Relaxed crystal structures

Na2ZnTiO4 (C2221), relaxed in r2SCAN:
{"group": "C222_1", "cell": {"a": 7.89, "b": 7.894, "c": 7.209}, "sites": [["Zn", "4a", 0.1877, 0, 0], ["Ti", "4b", 0, 0.6843, 0.25], ["Na", "4a", 0.8074, 0, 0], ["Na", "4b", 0, 0.2972, 0.25], ["O", "8c", 0.3195, 0.9578, 0.7778], ["O", "8c", 0.0291, 0.8107, 0.0414]]}

Na2ZnTiO4 (C2221), relaxed in HSE06:
{"group": "C222_1", "cell": {"a": 7.993, "b": 7.98, "c": 7.137}, "sites": [["Zn", "4a", 0.1874, 0, 0], ["Ti", "4b", 0, 0.6854, 0.25], ["Na", "4a", 0.8096, 0, 0], ["Na", "4b", 0, 0.3022, 0.25], ["O", "8c", 0.3225, 0.9542, 0.7784], ["O", "8c", 0.0296, 0.8121, 0.0422]]}

Na2ZnTiO4 (C2), relaxed in r2SCAN:
{"group": "C2", "cell": {"a": 7.911, "b": 7.707, "c": 11.606, "beta": 109.8}, "sites": [["Zn", "2a", 0, 0.1877, 0], ["Zn", "4c", 0.6067, 0.2465, 0.3344], ["Ti", "2b", 0, 0.4288, 0.5], ["Ti", "4c", 0.7716, 0.0009, 0.1656], ["Na", "2a", 0, 0.7953, 0], ["Na", "2b", 0, 0.026, 0.5], ["Na", "4c", 0.3528, 0.9444, 0.1685], ["Na", "4c", 0.1832, 0.1868, 0.3296], ["O", "4c", 0.824, 0.025, 0.0254], ["O", "4c", 0.6094, 0.8252, 0.147], ["O", "4c", 0.6699, 0.2037, 0.1886], ["O", "4c", 0.9677, 0.9627, 0.3015], ["O", "4c", 0.8105, 0.2849, 0.4837], ["O", "4c", 0.4563, 0.0593, 0.3619]]}

Na2ZnTiO4 (P21), relaxed in r2SCAN:
{"group": "P2_1", "cell": {"a": 5.744, "b": 21.494, "c": 5.363, "beta": 90.21}, "sites": [["Zn", "2a", 0.1819, 0, 0.1961], ["Zn", "2a", 0.819, 0.1663, 0.6953], ["Zn", "2a", 0.1794, 0.332, 0.1948], ["Ti", "2a", 0.3189, 0.0846, 0.6899], ["Ti", "2a", 0.6797, 0.2504, 0.1912], ["Ti", "2a", 0.3193, 0.417, 0.6913], ["Na", "2a", 0.8222, 0.0017, 0.7744], ["Na", "2a", 0.6748, 0.0837, 0.2138], ["Na", "2a", 0.1703, 0.1684, 0.2052], ["Na", "2a", 0.3221, 0.2497, 0.7071], ["Na", "2a", 0.8294, 0.3342, 0.7075], ["Na", "2a", 0.6748, 0.4143, 0.2228], ["O", "2a", 0.2082, 0.0145, 0.8312], ["O", "2a", 0.2988, 0.075, 0.3533], ["O", "2a", 0.6256, 0.0943, 0.7758], ["O", "2a", 0.1489, 0.1537, 0.775], ["O", "2a", 0.7958, 0.1804, 0.3339], ["O", "2a", 0.699, 0.2414, 0.8553], ["O", "2a", 0.3729, 0.2596, 0.2751], ["O", "2a", 0.8504, 0.3192, 0.2769], ["O", "2a", 0.2038, 0.347, 0.8349], ["O", "2a", 0.2969, 0.4071, 0.3557], ["O", "2a", 0.629, 0.4252, 0.7646], ["O", "2a", 0.1544, 0.4871, 0.7703]]}

MgZnTiO4 (P4322), relaxed in r2SCAN:
{"group": "P4_322", "cell": {"a": 5.962, "c": 8.379}, "sites": [["Mg", "4a", 0, 0.2476, 0], ["Zn", "4c", 0.2517, 0.2517, 0.625], ["Ti", "4b", 0.5, 0.2365, 0], ["O", "8d", 0.0257, 0.2622, 0.247], ["O", "8d", 0.2604, 0.4824, 0.0162]]}

Li2ZnTiO4 (C2221), relaxed in r2SCAN:
{"group": "C222_1", "cell": {"a": 7.654, "b": 7.552, "c": 6.416}, "sites": [["Zn", "4a", 0.1743, 0, 0], ["Ti", "4b", 0, 0.6721, 0.25], ["Li", "4a", 0.8196, 0, 0], ["Li", "4b", 0, 0.3133, 0.25], ["O", "8c", 0.3182, 0.9838, 0.752], ["O", "8c", 0.001, 0.8074, 0.0153]]}

Li2ZnTiO4 (Pc), relaxed in r2SCAN:
{"group": "Pn", "cell": {"a": 6.405, "b": 5.517, "c": 5.028, "beta": 90.03}, "sites": [["Zn", "2a", 0.126, 0.8366, 0], ["Ti", "2a", 0.3732, 0.3336, 0.0038], ["Li", "2a", 0.1217, 0.1684, 0.4986], ["Li", "2a", 0.3739, 0.6703, 0.4989], ["O", "2a", 0.1075, 0.8238, 0.3914], ["O", "2a", 0.375, 0.3287, 0.3661], ["O", "2a", 0.1386, 0.1744, 0.892], ["O", "2a", 0.371, 0.648, 0.8924]]}

Li2ZnTiO4 (P21), relaxed in PBEsol:
{"group": "P2_1", "cell": {"a": 5.517, "b": 19.245, "c": 5.071, "beta": 90.05}, "sites": [["Zn", "2a", 0.171, 0, 0.1884], ["Zn", "2a", 0.8318, 0.1662, 0.6792], ["Zn", "2a", 0.161, 0.3317, 0.1798], ["Ti", "2a", 0.3286, 0.0837, 0.6778], ["Ti", "2a", 0.6637, 0.2496, 0.1766], ["Ti", "2a", 0.329, 0.4156, 0.6775], ["Li", "2a", 0.8239, -0.0003, 0.8056], ["Li", "2a", 0.6633, 0.0846, 0.183], ["Li", "2a", 0.1641, 0.1672, 0.1815], ["Li", "2a", 0.3266, 0.2496, 0.6823], ["Li", "2a", 0.829, 0.3329, 0.6814], ["Li", "2a", 0.6623, 0.4139, 0.1939], ["O", "2a", 0.1786, 0.0056, 0.7894], ["O", "2a", 0.3268, 0.0833, 0.3173], ["O", "2a", 0.6417, 0.0857, 0.7897], ["O", "2a", 0.1683, 0.1615, 0.7895], ["O", "2a", 0.8203, 0.172, 0.2917], ["O", "2a", 0.6677, 0.2491, 0.8177], ["O", "2a", 0.35, 0.2505, 0.2891], ["O", "2a", 0.8243, 0.327, 0.29], ["O", "2a", 0.1716, 0.3381, 0.7926], ["O", "2a", 0.3257, 0.4147, 0.3179], ["O", "2a", 0.6428, 0.4149, 0.7876], ["O", "2a", 0.1772, 0.4944, 0.7851]]}

Li2ZnTiO4 (P21), relaxed in r2SCAN:
{"group": "P2_1", "cell": {"a": 5.527, "b": 19.245, "c": 5.074, "beta": 90.04}, "sites": [["Zn", "2a", 0.17, 0, 0.188], ["Zn", "2a", 0.8326, 0.1663, 0.6783], ["Zn", "2a", 0.1599, 0.3319, 0.1793], ["Ti", "2a", 0.3291, 0.0839, 0.6773], ["Ti", "2a", 0.6628, 0.2497, 0.1759], ["Ti", "2a", 0.3296, 0.4158, 0.6769], ["Li", "2a", 0.8238, -0.0001, 0.8068], ["Li", "2a", 0.6633, 0.0847, 0.1819], ["Li", "2a", 0.164, 0.1673, 0.1808], ["Li", "2a", 0.3263, 0.2497, 0.6814], ["Li", "2a", 0.8286, 0.3332, 0.6805], ["Li", "2a", 0.6621, 0.4141, 0.193], ["O", "2a", 0.1781, 0.0057, 0.7887], ["O", "2a", 0.3269, 0.0833, 0.3166], ["O", "2a", 0.6419, 0.0859, 0.7893], ["O", "2a", 0.1688, 0.1617, 0.7893], ["O", "2a", 0.8202, 0.1721, 0.2904], ["O", "2a", 0.6673, 0.2492, 0.8167], ["O", "2a", 0.3493, 0.2506, 0.2886], ["O", "2a", 0.8233, 0.3272, 0.2896], ["O", "2a", 0.1711, 0.3383, 0.7915], ["O", "2a", 0.3258, 0.4149, 0.3171], ["O", "2a", 0.6429, 0.4149, 0.7879], ["O", "2a", 0.178, 0.4945, 0.7859]]}

Na2ZnTiO4 (P1), relaxed in r2SCAN:
{"group": "P1", "cell": {"a": 5.74, "b": 14.376, "c": 5.361, "alpha": 89.92, "beta": 90.25, "gamma": 90.03}, "sites": [["Zn", "1a", 0.1819, 0, 0.1961], ["Zn", "1a", 0.8183, 0.2491, 0.6957], ["Zn", "1a", 0.1789, 0.4969, 0.194], ["Zn", "1a", 0.8175, 0.748, 0.8043], ["Ti", "1a", 0.3182, 0.1268, 0.6903], ["Ti", "1a", 0.679, 0.3749, 0.191], ["Ti", "1a", 0.3188, 0.6237, 0.6899], ["Ti", "1a", 0.6812, 0.8758, 0.3115], ["Na", "1a", 0.8206, 0.0028, 0.7785], ["Na", "1a", 0.6746, 0.1255, 0.2153], ["Na", "1a", 0.1697, 0.2521, 0.2055], ["Na", "1a", 0.3212, 0.3736, 0.7067], ["Na", "1a", 0.8286, 0.5001, 0.7071], ["Na", "1a", 0.6751, 0.6206, 0.2234], ["Na", "1a", 0.1787, 0.7506, 0.2175], ["Na", "1a", 0.3177, 0.8733, 0.7458], ["O", "1a", 0.2085, 0.0215, 0.8318], ["O", "1a", 0.2979, 0.1126, 0.3538], ["O", "1a", 0.6251, 0.1413, 0.7763], ["O", "1a", 0.1482, 0.2299, 0.7755], ["O", "1a", 0.7952, 0.2703, 0.3341], ["O", "1a", 0.6984, 0.3613, 0.8551], ["O", "1a", 0.3721, 0.3886, 0.2749], ["O", "1a", 0.8497, 0.4779, 0.2762], ["O", "1a", 0.2035, 0.5191, 0.8336], ["O", "1a", 0.2962, 0.6094, 0.3541], ["O", "1a", 0.6288, 0.6363, 0.7634], ["O", "1a", 0.1542, 0.7283, 0.7705], ["O", "1a", 0.7904, 0.771, 0.168], ["O", "1a", 0.7068, 0.8609, 0.6476], ["O", "1a", 0.3689, 0.8889, 0.2504], ["O", "1a", 0.8451, 0.9808, 0.2298]]}
